Relaxed point defects in W7MoSe16 (P-6m2)

Each is one defect in a periodic cell, named by the atoms that it adds and removes. Nearby atoms may have rearranged, and its site needn't be the most stable one. Unless it was free, the lattice is the bulk crystal's, which may come from another functional.

One W vacancy (Mo7Se112W48, charge -4, atomic moments summing to 1.7 μB), loosely relaxed in r2SCAN+rVV10:
167
Lattice="-6.6017 0 13.1424 -9.9026 -5.7173 -13.1424 -3.3009 -17.1518 0" pbc="T T T"
Se -13.194 -19.111 -11.497
Se -11.55 -16.236 -11.478
Se -11.54 -10.518 -11.474
Se -9.895 -7.637 -11.536
Se -11.554 -20.016 -8.251
Se -11.551 -8.572 -8.251
Se -8.259 -8.573 -8.252
Se -14.858 -20.018 -8.247
Se -13.204 -17.153 -8.241
Se -9.901 -17.153 -8.23
Se -11.554 -14.294 -8.236
Se -13.206 -11.43 -8.231
Se -9.904 -11.429 -8.24
Se -9.907 -5.717 -8.247
W -14.865 -21.916 -6.576
Mo -13.205 -19.06 -6.573
W -9.907 -19.068 -6.575
W -14.847 -16.196 -6.572
W -11.559 -16.196 -6.572
W -8.242 -16.198 -6.566
W -13.203 -13.344 -6.572
Mo -9.9 -13.337 -6.571
W -11.546 -10.47 -6.575
W -8.258 -10.473 -6.576
Mo -13.204 -7.621 -6.571
W -9.905 -7.629 -6.58
Mo -6.604 -7.62 -6.574
W -8.248 -4.762 -6.581
Se -14.857 -20.017 -4.905
Se -11.553 -20.016 -4.909
Se -13.203 -17.153 -4.907
Se -9.903 -17.156 -4.913
Se -6.597 -17.149 -4.891
Se -14.852 -14.293 -4.907
Se -11.554 -14.293 -4.907
Se -8.249 -14.295 -4.901
Se -13.201 -11.43 -4.913
Se -9.903 -11.427 -4.908
Se -6.602 -11.432 -4.912
Se -11.553 -8.571 -4.905
Se -8.258 -8.574 -4.911
Se -4.953 -8.575 -4.907
Se -13.204 -5.715 -4.894
Se -9.904 -5.718 -4.918
Se -6.606 -5.714 -4.909
Se -4.955 -2.861 -4.904
Se -18.09 -21.897 -1.65
Se -16.458 -19.051 -1.675
Se -13.163 -19.045 -1.664
Se -9.867 -19.045 -1.661
Se -14.838 -16.207 -1.667
Se -11.542 -16.192 -1.668
Se -8.255 -16.182 -1.665
Se -16.508 -13.378 -1.662
Se -13.2 -13.353 -1.665
Se -9.912 -13.327 -1.659
Se -6.624 -13.329 -1.669
Se -14.854 -10.545 -1.693
Se -11.574 -10.464 -1.663
Se -8.27 -10.468 -1.659
Se -4.953 -10.507 -1.659
Se -3.299 -7.654 -1.66
Se -9.916 -7.607 -1.662
Se -6.597 -7.627 -1.66
Se -8.213 -4.755 -1.661
Se -4.92 -4.764 -1.661
Se -11.484 -4.732 -1.692
Se -4.911 -16.219 -1.566
Se -13.267 -7.583 -1.619
Se -3.262 -1.886 -1.648
W -18.081 -19.986 0.002
W -14.804 -20.001 -0.001
W -16.475 -17.157 0.001
W -13.183 -17.143 0
W -9.902 -17.129 0.001
W -6.631 -17.125 0.015
W -18.154 -14.335 0.001
W -14.849 -14.311 0
W -11.555 -14.294 0.001
W -8.266 -14.277 0.006
W -5.019 -14.292 0.017
W -16.491 -11.477 -0.002
W -13.212 -11.459 -0.001
W -3.304 -11.463 0.004
W -9.928 -11.419 0
W -6.632 -11.43 0.002
W -14.913 -8.69 -0.01
W -11.568 -8.561 -0.004
W -8.265 -8.561 0
W -4.956 -8.599 0.001
W -3.283 -5.754 0.001
W -9.867 -5.694 -0.001
W -6.571 -5.719 0
W -13.118 -5.611 -0.007
W -4.924 -2.855 0.002
W -1.653 -2.918 -0.004
W -8.216 -2.845 0
Se -18.108 -21.903 1.627
Se -13.272 -7.581 1.605
Se -16.456 -19.051 1.675
Se -13.164 -19.046 1.664
Se -9.868 -19.047 1.663
Se -14.838 -16.206 1.668
Se -11.544 -16.192 1.67
Se -8.268 -16.181 1.679
Se -4.978 -16.182 1.668
Se -16.507 -13.376 1.662
Se -13.202 -13.351 1.666
Se -9.916 -13.324 1.664
Se -6.632 -13.319 1.684
Se -14.856 -10.536 1.686
Se -11.576 -10.46 1.661
Se -8.271 -10.465 1.66
Se -4.953 -10.505 1.664
Se -3.298 -7.653 1.662
Se -9.92 -7.607 1.66
Se -6.598 -7.626 1.661
Se -8.214 -4.755 1.66
Se -4.92 -4.765 1.663
Se -11.491 -4.734 1.687
Se -3.259 -1.898 1.654
Se -14.856 -20.011 4.903
Se -13.2 -17.15 4.911
Se -9.901 -17.154 4.918
Se -6.602 -17.149 4.895
Se -14.849 -14.296 4.91
Se -11.552 -14.298 4.912
Se -8.25 -14.299 4.906
Se -13.201 -11.436 4.914
Se -9.902 -11.435 4.908
Se -6.601 -11.438 4.913
Se -11.555 -8.575 4.902
Se -8.255 -8.577 4.907
Se -4.95 -8.577 4.906
Se -13.209 -5.714 4.889
Se -9.903 -5.716 4.913
Se -6.602 -5.71 4.908
Se -8.249 -2.857 4.91
Se -4.954 -2.855 4.905
Mo -13.204 -19.057 6.574
W -11.557 -16.197 6.581
W -8.242 -16.198 6.577
W -6.602 -13.352 6.572
W -13.199 -13.349 6.577
Mo -9.9 -13.342 6.575
W -11.545 -10.476 6.572
W -8.258 -10.479 6.573
W -9.905 -7.629 6.571
Mo -6.602 -7.619 6.571
W -11.565 -4.762 6.567
W -8.247 -4.756 6.576
W -4.958 -4.754 6.575
W -6.601 -1.913 6.581
Se -9.9 -17.152 8.247
Se -8.249 -14.3 8.249
Se -9.903 -11.435 8.241
Se -6.601 -11.438 8.23
Se -8.255 -8.576 8.236
Se -9.907 -5.715 8.23
Se -6.602 -5.712 8.241
Se -11.552 -14.299 8.252
Se -8.249 -2.856 8.251
Se -4.954 -2.855 8.251
Se -9.902 -13.399 11.509
Se -8.251 -10.52 11.481
Se -8.242 -4.804 11.471
Se -6.593 -1.96 11.486

One Mo vacancy (Mo6Se112W49, charge -4, atomic moments summing to 1.7 μB), loosely relaxed in r2SCAN+rVV10:
167
Lattice="-6.6017 0 13.1424 -9.9026 -5.7173 -13.1424 -3.3009 -17.1518 0" pbc="T T T"
W -13.202 -22.866 -13.14
W -11.554 -14.301 -13.139
Se -13.2 -19.058 -11.462
Se -11.553 -16.204 -11.465
Se -11.554 -10.482 -11.478
Se -9.903 -7.619 -11.474
Se -14.895 -20.019 -8.189
Se -11.524 -20.032 -8.248
Se -9.944 -17.159 -8.225
Se -13.215 -17.135 -8.186
Se -11.571 -14.262 -8.24
Se -8.285 -14.294 -8.235
Se -13.204 -11.401 -8.228
Se -9.909 -11.401 -8.235
Se -8.255 -8.552 -8.235
Se -11.558 -8.539 -8.236
Se -9.916 -5.666 -8.213
W -14.932 -21.939 -6.57
W -9.877 -19.088 -6.59
W -8.277 -16.199 -6.575
W -14.795 -16.083 -6.563
W -11.557 -16.141 -6.572
W -13.221 -13.308 -6.57
Mo -9.924 -13.3 -6.573
W -8.257 -10.456 -6.573
W -11.551 -10.437 -6.573
Mo -13.239 -7.618 -6.573
W -9.903 -7.602 -6.575
Mo -6.57 -7.629 -6.574
W -8.185 -4.765 -6.589
Se -11.602 -19.988 -5.011
Se -14.927 -20.034 -4.912
Se -9.943 -17.171 -4.93
Se -6.641 -17.164 -4.912
Se -13.217 -17.103 -4.92
Se -11.568 -14.261 -4.902
Se -8.286 -14.295 -4.912
Se -14.855 -14.235 -4.878
Se -13.204 -11.399 -4.916
Se -9.909 -11.401 -4.911
Se -6.61 -11.432 -4.918
Se -8.254 -8.551 -4.914
Se -11.556 -8.538 -4.91
Se -13.25 -5.721 -4.896
Se -9.905 -5.663 -4.941
Se -6.585 -5.725 -4.903
Se -4.957 -2.875 -4.908
Se -18.154 -21.912 -1.665
Se -16.504 -19.058 -1.676
Se -13.206 -19.057 -1.681
Se -9.907 -19.058 -1.679
Se -14.854 -16.203 -1.678
Se -11.554 -16.202 -1.679
Se -8.251 -16.198 -1.667
Se -4.95 -16.195 -1.662
Se -16.507 -13.344 -1.664
Se -13.203 -13.343 -1.669
Se -9.899 -13.343 -1.665
Se -6.597 -13.342 -1.662
Se -14.854 -10.482 -1.664
Se -11.552 -10.482 -1.665
Se -8.249 -10.484 -1.664
Se -4.948 -10.485 -1.661
Se -13.204 -7.62 -1.665
Se -9.903 -7.62 -1.669
Se -6.601 -7.625 -1.665
Se -3.301 -7.628 -1.663
Se -11.555 -4.759 -1.677
Se -8.255 -4.76 -1.68
Se -4.953 -4.763 -1.67
Se -3.301 -1.902 -1.665
W -18.151 -20.008 0.005
W -14.857 -20.008 -0.007
W -11.555 -20.009 -0.01
W -16.504 -17.154 0
W -13.204 -17.151 -0.01
W -9.903 -17.152 -0.004
W -6.598 -17.149 0.003
W -14.854 -14.3 -0.004
W -11.552 -14.298 -0.004
W -8.247 -14.292 0.004
W -4.95 -14.293 0.009
W -16.505 -11.438 0.001
W -13.203 -11.437 0
W -9.901 -11.436 0
W -6.599 -11.437 0.004
W -3.3 -11.435 0.008
W -14.855 -8.576 0.001
W -11.553 -8.576 -0.001
W -8.255 -8.578 -0.001
W -4.952 -8.581 0.004
W -13.204 -5.713 -0.001
W -9.906 -5.714 -0.005
W -6.607 -5.715 -0.006
W -3.303 -5.72 -0.001
W -4.955 -2.856 -0.005
W -1.65 -2.859 0.001
Se -18.153 -21.911 1.675
Se -16.503 -19.058 1.674
Se -13.205 -19.056 1.658
Se -9.906 -19.057 1.66
Se -14.853 -16.203 1.665
Se -11.555 -16.201 1.661
Se -8.252 -16.199 1.667
Se -4.949 -16.195 1.678
Se -16.503 -13.345 1.665
Se -13.203 -13.345 1.663
Se -9.903 -13.342 1.664
Se -6.597 -13.342 1.68
Se -14.854 -10.482 1.665
Se -11.552 -10.482 1.664
Se -8.249 -10.483 1.669
Se -4.948 -10.485 1.679
Se -13.204 -7.62 1.664
Se -9.903 -7.62 1.663
Se -6.604 -7.621 1.663
Se -3.3 -7.626 1.668
Se -11.554 -4.759 1.664
Se -8.255 -4.761 1.66
Se -4.955 -4.763 1.661
Se -3.303 -1.905 1.664
Se -14.845 -20.029 4.891
Se -13.241 -17.163 4.907
Se -9.943 -17.164 4.913
Se -6.648 -17.152 4.896
Se -11.595 -14.305 4.909
Se -8.311 -14.323 4.883
Se -13.21 -11.432 4.915
Se -9.888 -11.45 4.91
Se -11.534 -8.593 4.91
Se -8.232 -8.599 4.91
Se -4.95 -8.526 4.883
Se -13.179 -5.736 4.886
Se -9.892 -5.734 4.913
Se -6.605 -5.704 4.903
Se -8.262 -2.867 4.899
Se -4.972 -2.852 4.901
Se -6.539 -11.477 4.969
Mo -13.203 -19.084 6.569
W -11.598 -16.211 6.57
W -8.297 -16.203 6.572
W -6.69 -13.451 6.58
Mo -9.943 -13.366 6.571
W -13.238 -13.346 6.569
W -11.537 -10.495 6.571
W -8.246 -10.494 6.574
W -9.879 -7.645 6.57
Mo -6.595 -7.595 6.571
W -11.55 -4.777 6.564
W -8.248 -4.761 6.569
W -4.965 -4.744 6.57
W -6.625 -1.922 6.57
Se -9.945 -17.165 8.228
Se -11.597 -14.305 8.231
Se -6.543 -11.473 8.186
Se -9.891 -11.449 8.233
Se -11.535 -8.591 8.231
Se -8.234 -8.595 8.233
Se -9.897 -5.73 8.223
Se -6.607 -5.702 8.236
Se -8.264 -2.868 8.24
Se -4.972 -2.852 8.238
Se -8.32 -14.325 8.264
Se -9.901 -13.339 11.483
Se -8.251 -10.487 11.476
Se -8.253 -4.765 11.478
Se -6.602 -1.903 11.479
